Relaxed crystal structures

Y2Al (Pnma), relaxed in r2SCAN:
{"group": "Pnma", "cell": {"a": 6.618, "b": 5.105, "c": 9.498}, "sites": [["Y", "4c", 0.0282, 0.25, 0.207], ["Y", "4c", 0.1871, 0.25, 0.5723], ["Al", "4c", 0.2106, 0.25, 0.8947]]}

YZnSi (P63/mmc), relaxed in r2SCAN:
{"group": "P6_3/mmc", "cell": {"a": 4.076, "c": 8.147}, "sites": [["Y", "2a", 0, 0, 0], ["Zn", "2d", "1/3", "2/3", 0.75], ["Si", "2c", "1/3", "2/3", 0.25]]}

Y3Al (Pm-3m), relaxed in PBEsol:
{"group": "Pm-3m", "cell": {"a": 4.713}, "sites": [["Al", "1a", 0, 0, 0], ["Y", "3c", 0, 0.5, 0.5]]}

Y2MgSn (Fm-3m), relaxed in PBEsol:
{"group": "Fm-3m", "cell": {"a": 7.39}, "sites": [["Y", "8c", 0.25, 0.25, 0.25], ["Mg", "4b", 0.5, 0.5, 0.5], ["Sn", "4a", 0, 0, 0]]}

YScAl (Pnma), relaxed in r2SCAN:
{"group": "Pnma", "cell": {"a": 6.568, "b": 5.028, "c": 8.741}, "sites": [["Y", "4c", 0.0021, 0.25, 0.2379], ["Sc", "4c", 0.2349, 0.25, 0.5826], ["Al", "4c", 0.2484, 0.25, 0.9154]]}

Y3Al2 (P4/mbm), relaxed in PBEsol:
{"group": "P4/mbm", "cell": {"a": 8.183, "c": 3.814}, "sites": [["Y", "2a", 0, 0, 0], ["Y", "4h", 0.1773, 0.6773, 0.5], ["Al", "4g", 0.3824, 0.8824, 0]]}

YAl2 (P63/mmc), relaxed in PBEsol:
{"group": "P6_3/mmc", "cell": {"a": 5.497, "c": 9.107}, "sites": [["Y", "4f", "1/3", "2/3", 0.0676], ["Al", "2a", 0, 0, 0], ["Al", "6h", 0.8296, 0.6592, 0.25]]}

Y2Al (Pnma), relaxed in PBEsol:
{"group": "Pnma", "cell": {"a": 6.492, "b": 5.061, "c": 9.378}, "sites": [["Y", "4c", 0.0271, 0.25, 0.2089], ["Y", "4c", 0.1876, 0.25, 0.5732], ["Al", "4c", 0.2084, 0.25, 0.8968]]}
